Relaxed crystal structures

Mn7Si12 (I4122), relaxed in r2SCAN:
{"group": "I4_122", "cell": {"a": 5.449, "c": 30.09}, "sites": [["Mn", "4a", 0, 0, 0], ["Mn", "8c", 0, 0, 0.1432], ["Mn", "8c", 0, 0, 0.2819], ["Mn", "8c", 0, 0, 0.431], ["Si", "8d", 0.3379, 0.3379, 0], ["Si", "16g", 0.2077, 0.1528, 0.0801], ["Si", "16g", 0.1569, 0.6787, 0.0399], ["Si", "8f", 0.6539, 0.25, 0.125]]}
